Relaxed structures from a DFT study of CHC(O)CHCC(C)CC adsorbed on Ru(10-11)

They can include metastable forms and reference structures, such as a clean host or a free molecule. Learned potentials proposed many of the starting structures, and made any amorphous part.

A slab (C8H2ORu56), relaxed in rev-vdW-DF2 with the first 28 atoms held:
67
Lattice="9.7555 0 0 -4.8777 9.4871 0 0 0 22.5" pbc="T T F"
Ru 3.493 0 6
Ru 8.371 1.355 6
Ru 3.493 2.711 6
Ru -1.385 4.066 6
Ru 3.493 5.421 6
Ru -1.385 6.777 6
Ru 3.493 8.132 6
Ru 0.866 0 6.343
Ru 5.743 1.355 6.343
Ru 0.866 2.711 6.343
Ru 5.744 4.066 6.343
Ru 0.866 5.421 6.343
Ru 5.744 6.777 6.343
Ru 0.866 8.132 6.343
Ru 7.241 0 8.058
Ru 2.363 1.355 8.058
Ru 7.241 2.711 8.058
Ru 2.363 4.066 8.058
Ru -2.515 5.421 8.058
Ru 2.363 6.777 8.058
Ru -2.515 8.132 8.058
Ru 4.614 0 8.401
Ru -0.264 1.355 8.401
Ru 4.614 2.711 8.401
Ru -0.264 4.066 8.401
Ru 4.614 5.421 8.401
Ru -0.264 6.777 8.401
Ru 4.614 8.132 8.401
Ru 6.11 1.349 10.143
Ru 1.194 2.699 10.1
Ru 1.228 5.42 10.126
Ru 6.113 6.789 10.12
Ru 1.253 8.122 10.096
Ru 1.21 0.023 10.155
Ru 6.113 4.09 10.157
Ru 3.443 1.373 10.475
Ru 8.33 2.721 10.492
Ru 3.469 4.069 10.48
Ru -1.398 5.435 10.463
Ru 3.476 6.762 10.484
Ru -1.42 8.157 10.465
Ru 3.486 9.477 10.451
Ru 0.16 4.096 12.132
Ru 0.128 6.788 12.101
Ru 5.028 8.152 12.134
Ru 0.12 1.38 12.187
Ru 4.997 2.72 12.174
Ru 5.031 5.464 12.223
Ru 0.12 9.407 12.162
Ru -2.548 6.802 12.415
Ru 2.328 8.136 12.402
Ru 2.332 2.706 12.539
Ru 2.389 5.535 12.483
Ru -2.483 9.459 12.531
Ru 7.178 1.261 12.595
Ru 7.316 4.121 12.661
C 3.928 0.973 13.452
C 3.797 4.507 13.505
O 8.692 1.778 13.949
C 3.715 3.224 13.978
C -0.681 4.2 13.97
C 6.046 2.184 14.084
C 4.589 2.068 14.158
C -1.468 3.044 14.277
C 6.885 3.197 14.657
H -0.637 5.04 14.672
H 6.564 3.906 15.428

A slab (C8H2ORu56), relaxed in rev-vdW-DF2 with the first 28 atoms held:
67
Lattice="9.7555 0 0 -4.8777 9.4871 0 0 0 22.5" pbc="T T F"
Ru 3.493 0 6
Ru 8.371 1.355 6
Ru 3.493 2.711 6
Ru -1.385 4.066 6
Ru 3.493 5.421 6
Ru -1.385 6.777 6
Ru 3.493 8.132 6
Ru 0.866 0 6.343
Ru 5.743 1.355 6.343
Ru 0.866 2.711 6.343
Ru 5.744 4.066 6.343
Ru 0.866 5.421 6.343
Ru 5.744 6.777 6.343
Ru 0.866 8.132 6.343
Ru 7.241 0 8.058
Ru 2.363 1.355 8.058
Ru 7.241 2.711 8.058
Ru 2.363 4.066 8.058
Ru -2.515 5.421 8.058
Ru 2.363 6.777 8.058
Ru -2.515 8.132 8.058
Ru 4.614 0 8.401
Ru -0.264 1.355 8.401
Ru 4.614 2.711 8.401
Ru -0.264 4.066 8.401
Ru 4.614 5.421 8.401
Ru -0.264 6.777 8.401
Ru 4.614 8.132 8.401
Ru 6.112 1.361 10.117
Ru 1.218 2.699 10.11
Ru 6.069 4.072 10.135
Ru 1.23 5.441 10.149
Ru 1.234 8.147 10.115
Ru -3.628 9.483 10.101
Ru 6.088 6.762 10.161
Ru 3.503 1.358 10.448
Ru 8.343 0.018 10.472
Ru 8.322 2.729 10.47
Ru 3.46 4.069 10.507
Ru -1.422 5.423 10.485
Ru 3.477 6.777 10.489
Ru -1.401 8.123 10.486
Ru 5.035 0.038 12.131
Ru 4.993 8.148 12.121
Ru 0.125 1.29 12.164
Ru 4.995 2.721 12.203
Ru 0.122 4.074 12.154
Ru 5.026 5.439 12.205
Ru 0.131 6.847 12.213
Ru 2.329 0.026 12.401
Ru 2.326 8.16 12.41
Ru 7.287 1.36 12.528
Ru 2.377 5.475 12.493
Ru -2.503 6.915 12.496
Ru 2.335 2.638 12.593
Ru 7.258 4.063 12.586
C -0.873 2.445 13.43
C -1.104 5.925 13.527
C 3.9 3.095 13.885
C -1.09 4.643 13.994
C 1.294 3.664 14.081
C -0.173 3.522 14.166
C 3.553 4.496 14.243
O 4.495 5.407 14.309
C 2.139 4.727 14.578
H 4.055 2.424 14.746
H 1.826 5.502 15.287

A slab (C8H2ORu56), relaxed in rev-vdW-DF2 with the first 28 atoms held:
67
Lattice="9.7555 0 0 -4.8777 9.4871 0 0 0 22.5" pbc="T T F"
Ru 3.493 0 6
Ru 8.371 1.355 6
Ru 3.493 2.711 6
Ru -1.385 4.066 6
Ru 3.493 5.421 6
Ru -1.385 6.777 6
Ru 3.493 8.132 6
Ru 0.866 0 6.343
Ru 5.743 1.355 6.343
Ru 0.866 2.711 6.343
Ru 5.744 4.066 6.343
Ru 0.866 5.421 6.343
Ru 5.744 6.777 6.343
Ru 0.866 8.132 6.343
Ru 7.241 0 8.058
Ru 2.363 1.355 8.058
Ru 7.241 2.711 8.058
Ru 2.363 4.066 8.058
Ru -2.515 5.421 8.058
Ru 2.363 6.777 8.058
Ru -2.515 8.132 8.058
Ru 4.614 0 8.401
Ru -0.264 1.355 8.401
Ru 4.614 2.711 8.401
Ru -0.264 4.066 8.401
Ru 4.614 5.421 8.401
Ru -0.264 6.777 8.401
Ru 4.614 8.132 8.401
Ru 6.094 1.375 10.145
Ru 6.066 4.076 10.119
Ru 1.222 5.434 10.13
Ru 6.105 6.779 10.114
Ru 1.249 8.152 10.099
Ru -3.642 9.486 10.116
Ru 1.249 2.703 10.162
Ru 8.355 0.018 10.479
Ru 3.469 1.342 10.463
Ru 8.346 2.715 10.483
Ru 3.451 4.074 10.5
Ru -1.432 5.407 10.471
Ru 3.502 6.776 10.455
Ru -1.418 8.119 10.467
Ru 5.054 2.7 12.14
Ru 5.015 8.114 12.129
Ru 0.133 9.483 12.105
Ru 0.154 1.317 12.213
Ru 0.145 4.08 12.179
Ru 4.984 5.404 12.222
Ru 0.1 6.865 12.164
Ru 2.324 8.119 12.4
Ru -2.556 9.451 12.41
Ru 7.264 1.236 12.491
Ru -2.507 6.79 12.512
Ru 2.417 2.646 12.615
Ru 7.231 4.064 12.555
Ru 2.328 5.538 12.628
C -0.966 5.772 13.431
C -1.091 2.257 13.513
C 3.903 5.025 13.927
C -1.146 3.54 13.986
O 4.056 2.559 14.053
C 1.173 4.604 14.117
C 3.37 3.701 14.247
C -0.286 4.705 14.167
C 1.966 3.524 14.632
H 4.009 5.715 14.778
H 1.64 2.775 15.361
